Relaxed surfaces of Fe12Si8GeTe3 (P4mm)

Miller indices refer to the conventional cell with roughly a = 5.5 Å, c = 11.9 Å. A slab's termination, or an adsorbate's site, needn't be the most stable one. Unless it was free, the lattice is the bulk crystal's, which may come from another functional.

A (001) slab with CO2H added as an adsorbate (CFe24Ge2HO2Si16Te6), relaxed in RPBE with the first 38 atoms held:
52
Lattice="5.3107 0 0 0 5.489 0 0 0 35.5218" pbc="T T F"
Te 2.655 0 5.848
Te 0 2.745 5.852
Fe 1.331 1.374 7.607
Fe 3.98 1.374 7.607
Fe 1.33 4.115 7.607
Fe 3.98 4.115 7.607
Si 0 0 8.922
Si 2.655 2.745 8.932
Si 2.655 0 9.024
Si 0 2.744 9.025
Fe 1.327 1.365 10.426
Fe 3.984 1.365 10.426
Fe 1.327 4.124 10.426
Fe 3.984 4.124 10.426
Si 0 0 11.817
Si 2.655 2.744 11.775
Si 2.655 0 11.908
Si 0 2.744 11.859
Fe 1.323 1.404 13.246
Fe 3.988 1.404 13.246
Fe 1.323 4.085 13.246
Fe 3.988 4.085 13.246
Ge 0 0 14.728
Te 2.655 2.744 15.023
Te 2.655 0 17.998
Te 0 2.744 18.004
Fe 1.329 1.373 19.744
Fe 3.981 1.373 19.744
Fe 1.329 4.116 19.744
Fe 3.981 4.116 19.744
Si 0 0 21.037
Si 2.655 2.744 21.046
Si 2.655 0 21.142
Si 0 2.744 21.144
Fe 1.327 1.365 22.544
Fe 3.984 1.365 22.544
Fe 1.327 4.124 22.544
Fe 3.984 4.124 22.544
Si 0.001 0 23.919
Si 2.654 2.745 23.9
Si 2.655 0 24.022
Si 0.002 2.744 23.985
Fe 1.322 1.388 25.387
Fe 3.99 1.389 25.373
Fe 1.321 4.102 25.387
Fe 3.991 4.1 25.373
Ge 5.298 0.002 26.899
Te 2.663 2.744 27.158
C 5.007 5.488 28.967
H 1.604 0.004 29.36
O 3.863 5.482 29.382
O 0.739 0.002 29.821

A (001) slab with CO2H added as an adsorbate (CFe24Ge2HO2Si16Te6), relaxed in RPBE with the first 38 atoms held:
52
Lattice="5.3107 0 0 0 5.489 0 0 0 35.5218" pbc="T T F"
Te 2.655 0 5.848
Te 0 2.745 5.852
Fe 1.331 1.374 7.607
Fe 3.98 1.374 7.607
Fe 1.33 4.115 7.607
Fe 3.98 4.115 7.607
Si 0 0 8.922
Si 2.655 2.745 8.932
Si 2.655 0 9.024
Si 0 2.744 9.025
Fe 1.327 1.365 10.426
Fe 3.984 1.365 10.426
Fe 1.327 4.124 10.426
Fe 3.984 4.124 10.426
Si 0 0 11.817
Si 2.655 2.744 11.775
Si 2.655 0 11.908
Si 0 2.744 11.859
Fe 1.323 1.404 13.246
Fe 3.988 1.404 13.246
Fe 1.323 4.085 13.246
Fe 3.988 4.085 13.246
Ge 0 0 14.728
Te 2.655 2.744 15.023
Te 2.655 0 17.998
Te 0 2.744 18.004
Fe 1.329 1.373 19.744
Fe 3.981 1.373 19.744
Fe 1.329 4.116 19.744
Fe 3.981 4.116 19.744
Si 0 0 21.037
Si 2.655 2.744 21.046
Si 2.655 0 21.142
Si 0 2.744 21.144
Fe 1.327 1.365 22.544
Fe 3.984 1.365 22.544
Fe 1.327 4.124 22.544
Fe 3.984 4.124 22.544
Si 0.01 2.745 23.91
Si 0.006 0 24.001
Si 2.651 0 23.964
Si 2.627 2.744 23.954
Fe 3.992 1.403 25.338
Fe 3.991 4.086 25.337
Fe 1.293 1.405 25.383
Fe 1.293 4.084 25.384
C 0.573 2.744 26.738
O 4.492 2.744 26.749
Ge 0.016 5.488 26.975
Te 2.649 0 27.14
O 1.032 2.742 28.061
H 0.239 2.739 28.633

A (001) slab with CO2H added as an adsorbate (CFe24Ge2HO2Si16Te6, net moment 0.4 μB), relaxed in RPBE with the first 38 atoms held:
52
Lattice="5.3107 0 0 0 5.489 0 0 0 35.5218" pbc="T T F"
Te 2.655 0 5.848
Te 0 2.745 5.852
Fe 1.331 1.374 7.607
Fe 3.98 1.374 7.607
Fe 1.33 4.115 7.607
Fe 3.98 4.115 7.607
Si 0 0 8.922
Si 2.655 2.745 8.932
Si 2.655 0 9.024
Si 0 2.744 9.025
Fe 1.327 1.365 10.426
Fe 3.984 1.365 10.426
Fe 1.327 4.124 10.426
Fe 3.984 4.124 10.426
Si 0 0 11.817
Si 2.655 2.744 11.775
Si 2.655 0 11.908
Si 0 2.744 11.859
Fe 1.323 1.404 13.246
Fe 3.988 1.404 13.246
Fe 1.323 4.085 13.246
Fe 3.988 4.085 13.246
Ge 0 0 14.728
Te 2.655 2.744 15.023
Te 2.655 0 17.998
Te 0 2.744 18.004
Fe 1.329 1.373 19.744
Fe 3.981 1.373 19.744
Fe 1.329 4.116 19.744
Fe 3.981 4.116 19.744
Si 0 0 21.037
Si 2.655 2.744 21.046
Si 2.655 0 21.142
Si 0 2.744 21.144
Fe 1.327 1.365 22.544
Fe 3.984 1.365 22.544
Fe 1.327 4.124 22.544
Fe 3.984 4.124 22.544
Si 0.001 0.001 23.913
Si 2.653 2.748 23.923
Si 0.001 2.74 23.97
Si 2.654 5.486 24.037
Fe 1.307 1.392 25.38
Fe 4.002 1.392 25.358
Fe 1.295 4.101 25.395
Fe 4.016 4.101 25.382
Ge 5.292 0.036 26.903
Te 2.672 2.725 27.141
O 4.95 0.317 28.763
O 1.305 4.475 29.6
C 0.356 5.231 29.733
H 5.277 0.052 30.726
